Relaxed surfaces of HfGe2 (Cmcm)

Miller indices refer to the conventional cell with roughly a = 3.8 Å, b = 14.9 Å, c = 3.7 Å. A slab's termination, or an adsorbate's site, needn't be the most stable one. Unless it was free, the lattice is the bulk crystal's, which may come from another functional.

A (131) slab (16 Ge and 8 Hf atoms), relaxed in RPBE:
24
Lattice="5.4352 0 0 1.3092 8.5736 0 0 0 22.4895" pbc="T T F"
Ge 3.475 6.389 7.26
Ge 3.486 1.024 7.539
Ge 0.716 1.026 7.564
Ge 2.028 4.285 7.557
Hf 4.74 3.678 7.765
Hf 6.175 6.967 7.94
Hf 2.119 2.383 9.862
Ge 6.167 5.068 9.923
Ge 2.073 8.369 10.015
Ge 4.791 8.36 9.98
Hf 3.406 5.767 10.118
Ge 4.826 2.794 10.252
Ge 3.492 4.017 12.237
Hf 4.912 1.044 12.371
Ge 2.119 7.017 12.474
Ge 4.836 7.025 12.509
Ge 2.151 1.744 12.567
Hf 0.764 4.429 12.628
Hf 3.452 8.418 14.549
Hf 3.579 3.134 14.724
Ge 0.855 2.527 14.932
Ge 2.167 5.785 14.925
Ge 4.832 5.788 14.951
Ge 4.843 0.423 15.23

A (131) slab with H added as an adsorbate (16 Ge, 1 H and 8 Hf atoms), relaxed in RPBE with the first 12 atoms held:
25
Lattice="5.4352 0 0 1.3092 8.5736 0 0 0 22.4895" pbc="T T F"
Ge 3.475 6.389 6.01
Ge 0.716 1.026 6.314
Ge 3.486 1.024 6.289
Ge 2.028 4.285 6.307
Hf 4.74 3.678 6.515
Hf 6.175 6.967 6.69
Hf 2.119 2.383 8.612
Ge 6.167 5.068 8.673
Ge 4.791 8.36 8.73
Ge 2.073 8.369 8.765
Hf 3.406 5.767 8.868
Ge 4.826 2.794 9.002
Ge 3.469 4.001 10.986
Hf 4.881 1.041 11.136
Ge 4.819 6.999 11.229
Ge 2.131 1.714 11.31
Hf 0.75 4.427 11.324
Ge 2.095 7.021 11.252
Hf 3.636 8.456 13.344
Hf 3.417 3.147 13.5
Ge 0.691 2.543 13.62
Ge 2.138 5.763 13.711
Ge 4.833 5.777 13.675
Ge 5.003 0.128 13.942
H 3.058 1.411 14.447

A (131) slab with H added as an adsorbate (16 Ge, 1 H and 8 Hf atoms), relaxed in RPBE with the first 12 atoms held:
25
Lattice="5.4352 0 0 1.3092 8.5736 0 0 0 22.4895" pbc="T T F"
Ge 3.475 6.389 6.01
Ge 0.716 1.026 6.314
Ge 3.486 1.024 6.289
Ge 2.028 4.285 6.307
Hf 4.74 3.678 6.515
Hf 6.175 6.967 6.69
Hf 2.119 2.383 8.612
Ge 6.167 5.068 8.673
Ge 4.791 8.36 8.73
Ge 2.073 8.369 8.765
Hf 3.406 5.767 8.868
Ge 4.826 2.794 9.002
Ge 3.449 3.962 10.986
Hf 4.883 1.036 11.109
Ge 4.814 7.059 11.144
Ge 2.1 7 11.246
Ge 2.129 1.696 11.311
Hf 0.721 4.432 11.393
Hf 3.48 8.389 13.309
Hf 3.634 3.172 13.536
Ge 2.141 5.813 13.646
Ge 0.889 2.512 13.66
Ge 4.845 5.789 13.651
Ge 4.867 0.425 13.973
H 4.507 4.424 14.855

A (131) slab with H added as an adsorbate (16 Ge, 1 H and 8 Hf atoms), relaxed in RPBE with the first 12 atoms held:
25
Lattice="5.4352 0 0 1.3092 8.5736 0 0 0 22.4895" pbc="T T F"
Ge 3.475 6.389 6.01
Ge 0.716 1.026 6.314
Ge 3.486 1.024 6.289
Ge 2.028 4.285 6.307
Hf 4.74 3.678 6.515
Hf 6.175 6.967 6.69
Hf 2.119 2.383 8.612
Ge 6.167 5.068 8.673
Ge 4.791 8.36 8.73
Ge 2.073 8.369 8.765
Hf 3.406 5.767 8.868
Ge 4.826 2.794 9.002
Ge 3.512 3.973 10.997
Hf 4.883 1.042 11.111
Ge 2.13 7.052 11.147
Ge 2.126 1.725 11.313
Ge 4.839 7.015 11.282
Hf 0.8 4.45 11.387
Hf 3.404 8.413 13.317
Ge 0.771 2.514 13.648
Hf 3.456 3.199 13.559
Ge 2.107 5.805 13.674
Ge 4.823 5.806 13.662
Ge 4.767 0.439 13.977
H 2.476 4.414 14.848
